Relaxed structures from a DFT study of Re on Al's site in AlN (P63mc)

They can include metastable forms and reference structures, such as a clean host or a free molecule. Learned potentials proposed many of the starting structures, and made any amorphous part.

A periodic cell (Al149N150Re, charge +2, net moment 2 μB), relaxed in DD-r2SCAN (23.6% exact exchange):
300
Lattice="15.468 0 0 -7.734 13.3956 0 0 0 14.8518" pbc="T T T"
Al -0.001 1.791 0.002
Al 3.098 1.789 0
Al 6.189 1.787 -0.001
Al 9.278 1.787 -0.001
Al 12.369 1.789 0
Al -1.548 4.467 0
Al 1.547 4.467 0
Al 7.733 4.463 -0.001
Al -3.093 7.143 0
Al -0.001 7.144 -0.001
Al 3.091 7.143 0
Al 6.186 7.139 0
Al 9.281 7.139 0
Al -4.637 9.821 0.002
Al -1.545 9.823 0
Al 1.544 9.823 0
Al 4.635 9.821 0.002
Al 7.733 9.821 0.018
Al -6.186 12.504 0.018
Al -3.089 12.505 0
Al 3.088 12.505 0
Al 6.184 12.504 0.018
N -0.001 1.79 1.894
N 3.095 1.788 1.892
N 6.187 1.787 1.89
N 9.279 1.787 1.89
N 12.371 1.788 1.892
N -1.548 4.466 1.891
N 1.547 4.466 1.891
N 4.641 4.465 1.889
N 7.733 4.464 1.89
N 10.826 4.465 1.889
N -3.094 7.144 1.891
N -0.001 7.144 1.89
N 3.093 7.144 1.891
N 6.186 7.141 1.892
N 9.28 7.141 1.892
N -4.638 9.822 1.894
N -1.547 9.824 1.891
N 1.545 9.824 1.891
N 4.637 9.822 1.894
N 7.733 9.826 1.925
N -6.19 12.501 1.925
N -3.092 12.504 1.892
N -0.001 12.504 1.889
N 3.09 12.504 1.892
N 6.189 12.501 1.925
Al 1.55 0.911 2.465
Al 4.645 0.896 2.47
Al 7.733 0.894 2.471
Al 10.822 0.896 2.47
Al 13.917 0.911 2.465
Al -0.001 3.581 2.472
Al 3.095 3.577 2.47
Al 6.187 3.572 2.471
Al 9.279 3.572 2.471
Al 12.372 3.577 2.47
Al 4.636 6.247 2.47
Al 7.733 6.246 2.47
Al 10.831 6.247 2.47
Al -1.546 6.252 2.472
Al 1.545 6.252 2.472
Al -3.086 8.926 2.472
Al -0.001 8.929 2.472
Al 3.085 8.926 2.472
Al 6.173 8.918 2.465
Al 9.294 8.918 2.465
Al -4.624 11.604 2.465
Al -1.542 11.608 2.47
Al 1.541 11.608 2.47
Al 4.622 11.604 2.465
Al 7.733 11.61 2.478
N 1.548 0.907 4.365
N 4.64 0.893 4.365
N 7.733 0.893 4.364
N 10.826 0.893 4.365
N 13.919 0.907 4.365
N -0.001 3.576 4.367
N 3.093 3.576 4.363
N 6.186 3.572 4.364
N 9.28 3.572 4.364
N 12.374 3.576 4.363
N 4.637 6.249 4.363
N 10.83 6.249 4.363
N -1.546 6.252 4.365
N 1.545 6.252 4.365
N 7.733 6.251 4.365
N -3.091 8.929 4.367
N -0.001 8.929 4.365
N 3.09 8.929 4.367
N 6.176 8.922 4.365
N 9.291 8.922 4.365
N -4.628 11.605 4.365
N -1.544 11.608 4.363
N 1.543 11.608 4.363
N 4.627 11.605 4.365
N 7.733 11.61 4.453
Al -0.001 1.801 4.941
Al 3.106 1.8 4.941
Al 6.191 1.789 4.946
Al 9.276 1.789 4.946
Al 12.36 1.8 4.941
Al -1.549 4.47 4.945
Al 1.548 4.47 4.945
Al 4.642 4.464 4.944
Al 7.733 4.46 4.946
Al 10.825 4.464 4.944
Al -3.091 7.14 4.945
Al -0.001 7.144 4.947
Al 3.09 7.14 4.945
Al 6.181 7.126 4.941
Al 9.285 7.126 4.941
Al -4.628 9.816 4.941
Al -1.542 9.823 4.945
Al 1.541 9.823 4.945
Al 4.627 9.816 4.941
Al 7.733 9.774 4.865
Al -6.145 12.528 4.865
Al -3.076 12.507 4.941
Al -0.001 12.505 4.944
Al 3.074 12.507 4.941
Al 6.144 12.528 4.865
N -0.001 1.784 6.841
N 3.103 1.793 6.836
N 6.188 1.787 6.838
N 9.278 1.787 6.838
N 12.364 1.793 6.836
N -1.55 4.464 6.839
N 1.548 4.464 6.839
N 4.643 4.463 6.837
N 7.733 4.463 6.838
N 10.824 4.463 6.837
N -3.096 7.143 6.839
N -0.001 7.144 6.839
N 3.095 7.143 6.839
N 6.186 7.132 6.836
N 9.281 7.132 6.836
N -4.643 9.825 6.841
N -1.547 9.826 6.839
N 1.546 9.826 6.839
N 4.642 9.825 6.841
N 7.733 9.765 6.825
N -6.137 12.532 6.825
N -3.084 12.508 6.836
N -0.001 12.507 6.837
N 3.082 12.508 6.836
N 6.136 12.532 6.825
Re 7.733 11.61 7.286
Al 4.653 0.9 7.428
Al 7.733 0.896 7.425
Al 10.814 0.9 7.428
Al 1.566 0.976 7.449
Al 13.901 0.976 7.449
Al -0.001 3.592 7.426
Al 3.1 3.585 7.426
Al 6.189 3.571 7.425
Al 9.278 3.571 7.425
Al 12.367 3.585 7.426
Al 4.632 6.239 7.426
Al 7.733 6.237 7.428
Al 10.835 6.239 7.426
Al -1.545 6.253 7.424
Al 1.544 6.253 7.424
Al -3.077 8.92 7.426
Al -0.001 8.928 7.424
Al 3.075 8.92 7.426
Al 6.124 8.872 7.449
Al 9.343 8.872 7.449
Al -4.559 11.585 7.449
Al -1.532 11.609 7.426
Al 1.531 11.609 7.426
Al 4.558 11.585 7.449
N 7.733 11.61 9.249
N 1.546 0.895 9.317
N 4.638 0.892 9.317
N 7.733 0.893 9.315
N 10.829 0.892 9.317
N 13.921 0.895 9.317
N -0.001 3.569 9.315
N 3.093 3.572 9.315
N 6.186 3.573 9.315
N 9.281 3.573 9.315
N 12.374 3.572 9.315
N -1.548 6.251 9.314
N 1.546 6.251 9.314
N 4.64 6.252 9.315
N 7.733 6.253 9.317
N 10.827 6.252 9.315
N -3.097 8.932 9.315
N -0.001 8.931 9.314
N 3.095 8.932 9.315
N 6.185 8.93 9.317
N 9.282 8.93 9.317
N -4.64 11.609 9.317
N -1.548 11.609 9.315
N 1.547 11.609 9.315
N 4.639 11.609 9.317
Al -0.001 1.798 9.919
Al 3.105 1.796 9.913
Al 6.19 1.788 9.903
Al 9.277 1.788 9.903
Al 12.362 1.796 9.913
Al -1.548 4.469 9.904
Al 1.547 4.469 9.904
Al 4.641 4.464 9.904
Al 7.733 4.461 9.903
Al 10.825 4.464 9.904
Al -3.092 7.142 9.904
Al -0.001 7.144 9.902
Al 3.09 7.142 9.904
Al 6.184 7.129 9.913
Al 9.283 7.129 9.913
Al -4.631 9.818 9.919
Al -1.544 9.823 9.904
Al 1.543 9.823 9.904
Al 4.63 9.818 9.919
Al 7.733 9.778 9.92
Al -6.149 12.525 9.92
Al -3.08 12.508 9.913
Al -0.001 12.505 9.904
Al 3.078 12.508 9.913
Al 6.147 12.525 9.92
N -0.001 1.783 11.8
N 3.09 1.783 11.796
N 6.186 1.786 11.791
N 9.281 1.786 11.791
N 12.377 1.783 11.796
N -1.547 4.464 11.791
N 1.546 4.464 11.791
N 4.639 4.465 11.792
N 7.733 4.466 11.791
N 10.827 4.465 11.792
N -3.095 7.145 11.791
N -0.001 7.144 11.79
N 3.094 7.145 11.791
N 6.188 7.149 11.796
N 9.279 7.149 11.796
N -4.643 9.825 11.8
N -1.548 9.824 11.791
N 1.547 9.824 11.791
N 4.642 9.825 11.8
N 7.733 9.834 11.788
N -6.197 12.498 11.788
N -3.098 12.502 11.796
N -0.001 12.502 11.792
N 3.097 12.502 11.796
N 6.195 12.498 11.788
Al 1.546 0.897 12.39
Al 4.643 0.895 12.382
Al 7.733 0.893 12.378
Al 10.824 0.895 12.382
Al 13.92 0.897 12.39
Al -0.001 3.578 12.381
Al 3.093 3.575 12.38
Al 6.187 3.572 12.378
Al 9.28 3.572 12.378
Al 12.374 3.575 12.38
Al 7.733 6.248 12.382
Al -1.546 6.252 12.377
Al 1.545 6.252 12.377
Al 4.637 6.25 12.38
Al 10.83 6.25 12.38
Al -3.09 8.928 12.381
Al -0.001 8.929 12.377
Al 3.088 8.928 12.381
Al 6.184 8.929 12.39
Al 9.283 8.929 12.39
Al -4.638 11.608 12.39
Al -1.545 11.608 12.38
Al 1.544 11.608 12.38
Al 4.637 11.608 12.39
Al 7.733 11.61 12.404
N 1.546 0.888 14.278
N 4.64 0.893 14.27
N 7.733 0.893 14.267
N 10.827 0.893 14.27
N 13.921 0.888 14.278
N -0.001 3.572 14.269
N 3.092 3.572 14.268
N 6.186 3.572 14.267
N 9.28 3.572 14.267
N 12.374 3.572 14.268
N -1.547 6.251 14.267
N 1.546 6.251 14.267
N 4.64 6.252 14.268
N 7.733 6.251 14.27
N 10.827 6.252 14.268
N -3.095 8.931 14.269
N -0.001 8.93 14.267
N 3.094 8.931 14.269
N 6.191 8.933 14.278
N 9.276 8.933 14.278
N -4.646 11.612 14.278
N -1.548 11.609 14.268
N 1.547 11.609 14.268
N 4.644 11.612 14.278
N 7.733 11.61 14.29
Al 4.641 4.465 14.85
Al 10.826 4.465 14.85
Al -0.001 12.504 14.85

A periodic cell (Al149N150Re, charge +1, net moment 1 μB), relaxed in DD-r2SCAN (23.6% exact exchange):
300
Lattice="15.468 0 0 -7.734 13.3956 0 0 0 14.8518" pbc="T T T"
Al 6.188 1.787 0
Al 9.278 1.788 0
Al -1.547 4.466 -0.001
Al 1.546 4.466 -0.001
Al 7.733 4.464 0
Al -3.093 7.144 -0.001
Al 0 7.144 -0.001
Al 3.092 7.144 -0.001
Al -1.546 9.823 -0.001
Al 1.545 9.823 -0.001
Al 7.734 9.826 0.013
Al -6.189 12.501 0.013
Al 6.188 12.501 0.015
N 0 1.79 1.889
N 3.095 1.787 1.889
N 6.187 1.787 1.891
N 9.279 1.787 1.891
N 12.37 1.788 1.889
N -1.547 4.466 1.891
N 1.546 4.466 1.891
N 4.641 4.465 1.889
N 7.733 4.465 1.891
N 10.826 4.465 1.889
N -3.093 7.144 1.89
N 0 7.144 1.891
N 3.093 7.144 1.891
N 6.187 7.143 1.889
N 9.28 7.143 1.888
N -4.637 9.821 1.887
N -1.546 9.823 1.89
N 1.546 9.823 1.891
N 4.637 9.821 1.888
N 7.734 9.832 1.921
N -6.194 12.499 1.922
N -3.091 12.504 1.887
N -0.001 12.504 1.889
N 3.089 12.505 1.888
N 6.192 12.5 1.925
Al 1.549 0.907 2.466
Al 4.643 0.894 2.471
Al 7.733 0.894 2.473
Al 10.823 0.895 2.471
Al 13.918 0.91 2.464
Al 0 3.578 2.473
Al 3.095 3.576 2.47
Al 6.187 3.573 2.473
Al 9.279 3.573 2.473
Al 12.372 3.577 2.47
Al 4.638 6.249 2.471
Al 7.734 6.249 2.472
Al 10.829 6.25 2.471
Al -1.546 6.252 2.473
Al 1.546 6.252 2.473
Al -3.089 8.927 2.473
Al -0.001 8.929 2.474
Al 3.088 8.927 2.473
Al 6.176 8.923 2.467
Al 9.292 8.923 2.467
Al -4.626 11.603 2.465
Al -1.544 11.609 2.47
Al 1.541 11.609 2.47
Al 4.623 11.603 2.463
Al 7.734 11.609 2.502
N 1.549 0.91 4.358
N 4.64 0.892 4.365
N 7.733 0.893 4.365
N 10.825 0.894 4.365
N 13.915 0.913 4.357
N -0.001 3.574 4.367
N 3.094 3.576 4.362
N 6.187 3.573 4.365
N 9.28 3.573 4.365
N 12.372 3.578 4.362
N 4.637 6.249 4.362
N 10.831 6.25 4.362
N -1.546 6.251 4.365
N 1.546 6.251 4.365
N 7.734 6.253 4.365
N -3.09 8.928 4.366
N 0 8.928 4.365
N 3.091 8.929 4.367
N 6.174 8.923 4.359
N 9.295 8.922 4.356
N -4.623 11.602 4.355
N -1.543 11.607 4.362
N 1.541 11.607 4.362
N 4.619 11.604 4.356
N 7.733 11.613 4.493
Al 0 1.794 4.945
Al 3.104 1.799 4.945
Al 6.189 1.788 4.948
Al 9.276 1.789 4.948
Al 12.361 1.801 4.944
Al -1.548 4.468 4.948
Al 1.548 4.468 4.947
Al 4.641 4.466 4.947
Al 7.733 4.464 4.948
Al 10.825 4.467 4.947
Al -3.091 7.141 4.948
Al 0 7.144 4.949
Al 3.091 7.141 4.947
Al 6.181 7.132 4.946
Al 9.287 7.133 4.946
Al -4.631 9.818 4.947
Al -1.544 9.822 4.948
Al 1.543 9.822 4.948
Al 4.632 9.818 4.946
Al 7.735 9.761 4.916
Al -6.129 12.534 4.903
Al -3.078 12.503 4.946
Al -0.002 12.504 4.947
Al 3.073 12.505 4.945
Al 6.127 12.536 4.882
N 0 1.775 6.842
N 3.106 1.798 6.837
N 6.188 1.788 6.84
N 9.276 1.789 6.84
N 12.356 1.804 6.837
N -1.548 4.462 6.841
N 1.548 4.463 6.84
N 4.642 4.465 6.839
N 7.733 4.464 6.84
N 10.823 4.466 6.839
N -3.093 7.141 6.841
N 0.001 7.143 6.84
N 3.094 7.142 6.84
N 6.182 7.13 6.838
N 9.287 7.129 6.838
N 7.746 9.71 6.816
N -4.639 9.821 6.844
N -1.545 9.823 6.841
N 1.547 9.824 6.841
N 4.644 9.824 6.843
N -6.068 12.547 6.812
N -3.073 12.505 6.838
N -0.002 12.506 6.839
N 3.068 12.508 6.838
N 6.054 12.569 6.811
Re 7.693 11.663 7.141
Al 1.573 0.945 7.448
Al 4.649 0.896 7.427
Al 7.732 0.895 7.426
Al 10.814 0.9 7.428
Al 0.001 3.581 7.427
Al 3.1 3.582 7.428
Al 6.188 3.572 7.425
Al 9.277 3.573 7.426
Al 12.365 3.587 7.429
Al 4.635 6.243 7.428
Al 7.734 6.244 7.427
Al 10.833 6.243 7.428
Al -1.545 6.251 7.426
Al 1.545 6.251 7.426
Al -3.083 8.922 7.428
Al 0 8.927 7.426
Al 3.084 8.922 7.427
Al 6.159 8.888 7.448
Al -1.534 11.608 7.429
Al 1.528 11.608 7.429
Al 13.893 0.971 7.453
Al 9.319 8.886 7.453
Al -4.57 11.591 7.455
Al 4.554 11.588 7.456
N 7.731 11.613 9.244
N 1.548 0.899 9.318
N 4.64 0.892 9.318
N 7.733 0.893 9.316
N 10.826 0.893 9.318
N 13.916 0.9 9.321
N -0.001 3.57 9.316
N 3.094 3.572 9.318
N 6.186 3.573 9.316
N 9.28 3.573 9.316
N 12.373 3.573 9.318
N -1.547 6.25 9.316
N 1.547 6.25 9.316
N 4.64 6.251 9.318
N 7.734 6.253 9.318
N 10.827 6.251 9.318
N -3.093 8.93 9.317
N 0 8.929 9.316
N 3.094 8.931 9.316
N 6.181 8.927 9.32
N 9.287 8.927 9.326
N -4.634 11.606 9.326
N -1.547 11.609 9.319
N 1.545 11.609 9.319
N 4.631 11.609 9.324
Al 0 1.79 9.913
Al 3.1 1.79 9.91
Al 6.188 1.788 9.903
Al 9.277 1.788 9.903
Al 12.364 1.792 9.913
Al -1.548 4.466 9.903
Al 1.547 4.466 9.903
Al 4.641 4.465 9.904
Al 7.733 4.464 9.902
Al 10.825 4.466 9.905
Al -3.092 7.142 9.904
Al 0 7.143 9.902
Al 3.092 7.142 9.903
Al 6.186 7.138 9.91
Al 9.281 7.138 9.912
Al -4.634 9.819 9.916
Al -1.545 9.822 9.904
Al 1.544 9.822 9.904
Al 4.635 9.82 9.914
Al 7.731 9.822 9.882
Al -6.187 12.507 9.886
Al -3.087 12.506 9.913
Al -0.002 12.504 9.906
Al 3.083 12.507 9.914
Al 6.184 12.506 9.892
N -0.001 1.784 11.798
N 3.092 1.784 11.797
N 6.186 1.786 11.792
N 9.28 1.787 11.792
N 12.374 1.785 11.799
N -1.547 4.464 11.792
N 1.546 4.464 11.792
N 4.64 4.465 11.793
N 7.733 4.466 11.792
N 10.827 4.465 11.794
N -3.094 7.144 11.793
N 0 7.144 11.792
N 3.093 7.145 11.792
N 6.187 7.147 11.797
N 9.279 7.146 11.798
N -4.641 9.823 11.801
N -1.547 9.823 11.793
N 1.547 9.823 11.793
N 4.641 9.824 11.799
N 7.733 9.833 11.778
N -6.195 12.498 11.779
N -3.095 12.503 11.799
N -0.001 12.503 11.794
N 3.094 12.503 11.799
N 6.193 12.499 11.781
Al 1.546 0.889 12.379
Al 4.642 0.894 12.38
Al 7.733 0.894 12.378
Al 10.824 0.895 12.381
Al 13.92 0.89 12.381
Al 0 3.574 12.379
Al 3.093 3.573 12.378
Al 6.187 3.572 12.377
Al 9.279 3.573 12.378
Al 12.374 3.574 12.379
Al 7.733 6.249 12.38
Al -1.546 6.251 12.377
Al 1.546 6.251 12.377
Al 4.639 6.251 12.378
Al 10.828 6.251 12.379
Al -3.091 8.929 12.38
Al 0 8.929 12.377
Al 3.091 8.929 12.379
Al 6.19 8.933 12.378
Al 9.277 8.933 12.378
Al -4.644 11.611 12.379
Al -1.546 11.608 12.379
Al 1.544 11.608 12.38
Al 4.642 11.611 12.381
Al 7.734 11.609 12.385
N 1.546 0.887 14.274
N 4.641 0.894 14.269
N 7.733 0.893 14.268
N 10.825 0.894 14.269
N 13.92 0.887 14.275
N -0.001 3.572 14.268
N 3.092 3.572 14.268
N 6.187 3.572 14.267
N 9.28 3.573 14.268
N 12.374 3.573 14.268
N -1.547 6.251 14.267
N 1.546 6.251 14.267
N 4.64 6.252 14.268
N 7.733 6.251 14.268
N 10.828 6.252 14.268
N -3.093 8.93 14.268
N 0 8.93 14.267
N 3.093 8.93 14.268
N 6.192 8.934 14.273
N 9.275 8.934 14.273
N -4.646 11.613 14.273
N -1.547 11.609 14.268
N 1.546 11.609 14.269
N 4.645 11.613 14.275
N 7.733 11.61 14.279
Al 0 1.789 14.849
Al 3.096 1.787 14.849
Al 12.37 1.788 14.849
Al 4.64 4.465 14.85
Al 6.187 7.142 14.849
Al 9.28 7.142 14.849
Al -4.639 9.822 14.847
Al 4.638 9.822 14.848
Al -3.092 12.504 14.848
Al 3.09 12.504 14.849
Al 10.826 4.466 14.85
Al -0.001 12.503 14.85

A periodic cell (Al149N150Re), relaxed in DD-r2SCAN (23.6% exact exchange):
300
Lattice="15.468 0 0 -7.734 13.3956 0 0 0 14.8518" pbc="T T T"
Al 0.003 1.789 0.001
Al 3.092 1.788 0.001
Al 6.181 1.789 0.001
Al 9.25 1.834 0.027
Al 12.402 1.834 0.027
Al -1.541 4.476 0.004
Al 1.547 4.464 0.001
Al 4.637 4.464 0.001
Al 7.726 4.476 0.004
Al 10.826 4.471 0
Al -3.096 7.145 0
Al -0.007 7.133 0.004
Al 3.092 7.139 0.001
Al 6.191 7.133 0.004
Al 9.28 7.145 0
Al -4.642 9.823 0
Al -1.553 9.821 0
Al 1.519 9.775 0.027
Al 4.665 9.775 0.027
Al 7.738 9.821 0
Al -6.176 12.504 0.004
Al -3.108 12.504 0.004
Al -0.057 12.504 0.027
Al 6.242 12.504 0.027
N 3.092 12.503 1.822
N 0.001 1.787 1.892
N 3.092 1.787 1.892
N 6.184 1.787 1.892
N 9.27 1.796 1.901
N 12.383 1.796 1.901
N -1.546 4.468 1.895
N 1.546 4.465 1.892
N 4.638 4.465 1.892
N 7.731 4.468 1.895
N 10.826 4.467 1.893
N -3.095 7.144 1.892
N -0.002 7.142 1.895
N 3.092 7.142 1.892
N 6.187 7.142 1.895
N 9.279 7.144 1.892
N -4.642 9.824 1.892
N -1.549 9.823 1.893
N 1.542 9.811 1.901
N 4.642 9.811 1.901
N 7.734 9.823 1.893
N -6.186 12.503 1.895
N -3.098 12.503 1.895
N -0.014 12.506 1.901
N 6.199 12.506 1.901
Al 10.826 0.875 2.436
Al 1.562 11.619 2.436
Al 4.623 11.619 2.436
Al 1.546 0.894 2.477
Al 4.638 0.894 2.477
Al 7.73 0.895 2.484
Al 13.922 0.895 2.484
Al -0.001 3.573 2.477
Al 3.092 3.572 2.476
Al 6.185 3.573 2.477
Al 9.28 3.578 2.484
Al 12.373 3.578 2.484
Al -1.549 6.252 2.48
Al 1.545 6.25 2.477
Al 4.639 6.25 2.477
Al 7.733 6.252 2.48
Al 10.826 6.253 2.476
Al -3.096 8.93 2.476
Al -0.006 8.928 2.484
Al 3.092 8.928 2.484
Al 6.19 8.928 2.484
Al 9.28 8.93 2.476
Al -4.642 11.609 2.48
Al -1.553 11.607 2.484
Al 7.737 11.607 2.484
N 10.826 0.889 4.347
N 1.549 11.612 4.347
N 4.635 11.612 4.347
N 1.546 0.894 4.368
N 4.639 0.894 4.368
N 7.731 0.894 4.372
N 13.921 0.894 4.372
N -0.001 3.573 4.368
N 3.092 3.572 4.367
N 6.185 3.573 4.368
N 9.28 3.574 4.372
N 12.373 3.574 4.372
N -1.549 6.252 4.37
N 1.546 6.251 4.368
N 4.639 6.251 4.368
N 7.733 6.252 4.37
N 10.826 6.252 4.367
N -3.096 8.93 4.367
N -0.003 8.93 4.372
N 3.092 8.929 4.372
N 6.188 8.93 4.372
N 9.28 8.93 4.367
N -4.642 11.609 4.37
N -1.55 11.608 4.372
N 7.734 11.608 4.372
Al 9.285 1.783 4.944
Al 12.367 1.783 4.944
Al 1.546 9.831 4.944
Al 4.639 9.831 4.944
Al 0.005 12.499 4.944
Al 3.092 12.503 4.939
Al 6.18 12.499 4.944
Al -0.001 1.787 4.952
Al 3.092 1.787 4.952
Al 6.185 1.787 4.952
Al -1.547 4.465 4.953
Al 1.546 4.465 4.952
Al 4.639 4.465 4.952
Al 7.732 4.465 4.952
Al 10.826 4.468 4.953
Al -3.095 7.145 4.952
Al -0.001 7.144 4.952
Al 3.092 7.144 4.952
Al 6.185 7.144 4.952
Al 9.28 7.145 4.952
Al -4.642 9.823 4.952
Al -1.55 9.823 4.953
Al 7.735 9.823 4.953
Al -6.188 12.504 4.952
Al -3.095 12.504 4.952
N 0 1.787 6.841
N 3.092 1.787 6.842
N 6.185 1.787 6.841
N 9.284 1.784 6.841
N 12.369 1.784 6.841
N -1.547 4.465 6.842
N 1.546 4.465 6.842
N 4.639 4.465 6.842
N 7.732 4.465 6.842
N 10.826 4.467 6.842
N -3.095 7.145 6.842
N -0.001 7.144 6.842
N 3.092 7.143 6.841
N 6.185 7.144 6.842
N 9.28 7.145 6.842
N -4.642 9.823 6.842
N -1.55 9.823 6.842
N 1.545 9.828 6.841
N 4.639 9.828 6.841
N 7.734 9.823 6.842
N -6.188 12.504 6.842
N -3.095 12.504 6.842
N 0.003 12.5 6.841
N 3.092 12.503 6.838
N 6.182 12.5 6.841
Al 1.546 0.894 7.426
Al 4.639 0.894 7.426
Al 7.732 0.893 7.418
Al 10.826 0.888 7.431
Al 13.92 0.893 7.418
Al -0.001 3.572 7.426
Al 3.092 3.572 7.427
Al 6.185 3.572 7.426
Al 9.28 3.573 7.421
Al 12.372 3.573 7.421
Al -1.548 6.252 7.425
Al 1.546 6.251 7.426
Al 4.639 6.251 7.426
Al 7.733 6.252 7.425
Al 10.826 6.252 7.427
Al -3.095 8.93 7.427
Al -0.002 8.931 7.421
Al 3.092 8.93 7.418
Al 6.186 8.931 7.421
Al 9.28 8.93 7.427
Al -4.642 11.61 7.425
Al -1.548 11.609 7.421
Al 1.55 11.612 7.431
Al 4.635 11.612 7.431
Al 7.732 11.609 7.421
N 1.546 0.894 9.317
N 4.639 0.894 9.317
N 7.729 0.895 9.307
N 10.826 0.885 9.334
N 13.923 0.895 9.307
N -0.001 3.572 9.317
N 3.092 3.572 9.317
N 6.185 3.572 9.317
N 9.28 3.574 9.311
N 12.373 3.574 9.311
N -1.549 6.252 9.315
N 1.546 6.251 9.317
N 4.639 6.251 9.317
N 7.733 6.252 9.315
N 10.826 6.252 9.318
N -3.095 8.93 9.318
N -0.003 8.93 9.311
N 3.092 8.927 9.307
N 6.188 8.93 9.311
N 9.28 8.93 9.318
N -4.642 11.609 9.315
N -1.55 11.608 9.311
N 1.553 11.614 9.334
N 4.632 11.614 9.334
N 7.734 11.608 9.311
Al 0 1.787 9.9
Al 3.092 1.786 9.901
Al 6.185 1.787 9.9
Al 9.272 1.79 9.892
Al 12.381 1.79 9.892
Al -1.548 4.466 9.898
Al 1.546 4.465 9.901
Al 4.639 4.465 9.901
Al 7.732 4.466 9.898
Al 10.826 4.465 9.899
Al -3.095 7.145 9.901
Al -0.002 7.144 9.898
Al 3.092 7.144 9.9
Al 6.186 7.144 9.898
Al 9.279 7.145 9.901
Al -4.642 9.824 9.901
Al -1.548 9.824 9.899
Al 1.546 9.815 9.892
Al 4.639 9.815 9.892
Al 7.733 9.824 9.899
Al -6.188 12.503 9.898
Al -3.096 12.503 9.898
Al -0.009 12.508 9.892
Al 3.092 12.503 9.937
Al 6.193 12.508 9.892
N 0 1.787 11.793
N 3.092 1.787 11.792
N 6.185 1.787 11.793
N 9.265 1.796 11.776
N 12.388 1.796 11.776
N -1.545 4.468 11.788
N 1.546 4.465 11.792
N 4.638 4.465 11.792
N 7.729 4.468 11.788
N 10.826 4.465 11.792
N -3.095 7.144 11.792
N -0.002 7.14 11.788
N 3.092 7.143 11.793
N 6.187 7.14 11.788
N 9.279 7.144 11.792
N -4.642 9.824 11.792
N -1.548 9.824 11.792
N 1.544 9.806 11.776
N 4.641 9.806 11.776
N 7.732 9.824 11.792
N -6.185 12.504 11.788
N -3.099 12.504 11.788
N -0.017 12.51 11.776
N 6.202 12.51 11.776
N 3.092 12.503 11.89
Al 1.546 0.893 12.375
Al 4.638 0.893 12.375
Al 7.733 0.893 12.375
Al 13.92 0.893 12.375
Al 10.826 0.951 12.36
Al -0.001 3.573 12.375
Al 3.092 3.572 12.376
Al 6.185 3.573 12.375
Al 9.274 3.579 12.375
Al 12.378 3.579 12.375
Al -1.548 6.251 12.375
Al 1.545 6.251 12.375
Al 4.64 6.251 12.375
Al 7.733 6.251 12.375
Al 10.826 6.252 12.376
Al -3.096 8.93 12.376
Al -0.005 8.923 12.375
Al 3.092 8.931 12.375
Al 6.189 8.923 12.375
Al 9.28 8.93 12.376
Al -4.642 11.61 12.375
Al -1.557 11.611 12.375
Al 1.495 11.581 12.36
Al 4.689 11.581 12.36
Al 7.741 11.611 12.375
N 10.826 1.086 14.23
N 1.378 11.513 14.23
N 4.806 11.513 14.23
N 1.547 0.894 14.268
N 4.638 0.894 14.268
N 7.736 0.892 14.271
N 13.917 0.892 14.271
N 0 3.574 14.268
N 3.092 3.572 14.267
N 6.185 3.574 14.268
N 9.267 3.599 14.266
N 12.386 3.599 14.266
N 1.545 6.25 14.268
N 4.639 6.25 14.268
N -1.55 6.252 14.266
N 7.734 6.252 14.266
N 10.826 6.255 14.267
N -3.098 8.929 14.267
N -0.018 8.906 14.266
N 3.092 8.934 14.271
N 6.203 8.906 14.266
N 9.282 8.929 14.267
N -4.642 11.608 14.266
N -1.578 11.607 14.266
N 7.762 11.607 14.266
Re 3.092 12.503 14.448
